Relaxed structures: Fm-3m BaO(100) on C2/m AlNbO4(001)

3 cells of BaO(100) on 2 of AlNbO4(001), with [011] along [010]; the film is strained by +3.5% and −3.7% in the plane and +0.1% along its normal. The learned potential PET-MAD placed the film on the substrate, for up to three pairs of terminations. DFT then relaxed up to 6 Å on each side of the interface, with the rest of the substrate held and the rest of the film rigid, and the same atoms of each slab alone.

The interface (12 Al, 21 Ba, 12 Nb and 69 O atoms), relaxed in r2SCAN+rVV10:
114
Lattice="3.7549 0 0 0 12.1071 0 0 0 50.4" pbc="T T F"
O 1.876 2.042 7.247
O 3.754 8.096 7.247
O 0 4.274 7.38
O 1.877 10.327 7.38
O 1.878 5.829 7.503
O 0 11.882 7.503
Al 1.878 3.841 7.627
Al 0.001 9.894 7.627
Nb 1.877 0.303 7.894
Nb 3.754 6.357 7.894
O 1.876 3.739 9.417
O 3.754 9.792 9.417
O 1.876 0.436 9.682
O 3.754 6.489 9.682
Nb 1.875 3.883 11.2
Nb 3.752 9.937 11.2
O 3.753 4.408 11.398
O 1.876 10.462 11.398
Al 1.877 0.291 11.533
Al 0 6.345 11.533
O 1.876 2.115 11.788
O 1.878 6.001 11.756
O 3.754 8.168 11.788
O 0.001 12.054 11.756
O 1.877 0.173 13.514
O 1.877 4.049 13.483
O 0 6.227 13.514
O 0 10.102 13.483
Al 1.877 5.876 13.724
Al 0 11.929 13.724
O 0 1.758 13.892
O 1.877 7.811 13.892
Nb 1.877 2.283 14.099
Nb 0 8.337 14.099
O 1.877 5.721 15.551
O 0 11.775 15.551
O 1.877 2.424 15.886
O 0 8.478 15.886
Nb 1.877 5.863 17.338
Nb 0 11.916 17.338
O 1.877 0.335 17.545
O 0 6.388 17.545
Al 1.877 2.27 17.713
Al 0 8.323 17.713
O 0 1.919 17.923
O 1.877 7.973 17.923
O 1.877 4.097 17.954
O 0 10.15 17.954
O 1.877 6.037 19.585
O 1.879 2.143 19.701
O 0.002 8.21 19.679
Al 1.879 7.885 19.845
O 0 12.085 19.753
Al 0.002 1.787 19.962
O 0 3.728 20.018
O 1.877 9.796 20.099
Nb 1.877 4.264 20.152
Nb 0 10.313 20.394
O 1.877 7.636 21.652
O 0 1.754 21.863
O 1.877 4.471 21.929
O 0.001 10.347 22.175
Nb 1.877 7.847 23.412
Nb 0.001 1.875 23.659
Al 1.875 4.402 23.653
O 1.878 2.425 24.017
O 3.754 4.005 23.997
O 0 8.201 23.96
O 1.878 9.792 24.105
O 0.001 0.087 24.229
O 1.878 6.132 24.187
Al 0.001 10.207 24.295
O 0.001 10.156 26.146
Ba 1.881 0.135 26.361
O 0.003 2.077 26.604
Ba 1.887 7.96 26.646
Ba 1.898 4.141 26.667
O 0.003 6.147 27
Ba 0.013 2.02 29.275
O 1.892 4.025 29.314
O 1.889 8.209 29.297
Ba 0.008 10.16 29.259
O 1.889 12.098 29.251
Ba 0.022 6.078 29.442
Ba 1.889 0.041 32.099
O 0.011 2.059 32.099
Ba 1.889 4.077 32.099
O 0.011 6.095 32.099
Ba 1.889 8.113 32.099
O 0.011 10.131 32.099
O 1.889 0.041 34.861
Ba 0.011 2.059 34.861
O 1.889 4.077 34.861
Ba 0.011 6.095 34.861
O 1.889 8.113 34.861
Ba 0.011 10.131 34.861
Ba 1.889 0.041 37.623
O 0.011 2.059 37.623
Ba 1.889 4.077 37.623
O 0.011 6.095 37.623
Ba 1.889 8.113 37.623
O 0.011 10.131 37.623
Ba 0.015 2.062 40.4
Ba 0.015 6.097 40.4
Ba 0.015 10.133 40.4
O 1.881 0.042 40.463
O 1.881 4.078 40.463
O 1.881 8.114 40.463
O 0.005 2.05 42.987
O 0.005 6.086 42.987
O 0.005 10.122 42.987
Ba 1.888 0.039 43.127
Ba 1.888 4.075 43.127
Ba 1.888 8.111 43.127

The strained slab of Fm-3m BaO(100) alone (21 Ba and 21 O atoms), relaxed in r2SCAN+rVV10:
42
Lattice="3.7549 0 0 0 12.1071 0 0 0 30.24" pbc="T T F"
Ba 1.889 0.052 6.864
Ba 1.891 4.088 6.863
Ba 1.895 8.124 6.864
O 0 2.055 7.003
O 3.754 6.09 7.003
O 0 10.125 7.003
O 1.89 0.049 9.506
O 1.89 4.085 9.506
O 1.891 8.121 9.506
Ba 0.011 2.068 9.589
Ba 0.016 6.103 9.588
Ba 0.017 10.138 9.589
Ba 1.891 0.049 12.363
O 0.014 2.067 12.363
Ba 1.891 4.085 12.363
O 0.014 6.103 12.363
Ba 1.891 8.121 12.363
O 0.014 10.139 12.363
O 1.891 0.049 15.125
Ba 0.014 2.067 15.125
O 1.891 4.085 15.125
Ba 0.014 6.103 15.125
O 1.891 8.121 15.125
Ba 0.014 10.139 15.125
Ba 1.891 0.049 17.887
O 0.014 2.067 17.887
Ba 1.891 4.085 17.887
O 0.014 6.103 17.887
Ba 1.891 8.121 17.887
O 0.014 10.139 17.887
O 1.884 0.05 20.727
Ba 0.018 2.069 20.664
O 1.884 4.086 20.727
Ba 0.018 6.105 20.664
O 1.884 8.121 20.727
Ba 0.018 10.141 20.664
O 0.008 2.058 23.25
O 0.008 6.094 23.25
O 0.008 10.13 23.25
Ba 1.891 0.047 23.391
Ba 1.891 4.083 23.391
Ba 1.891 8.118 23.391
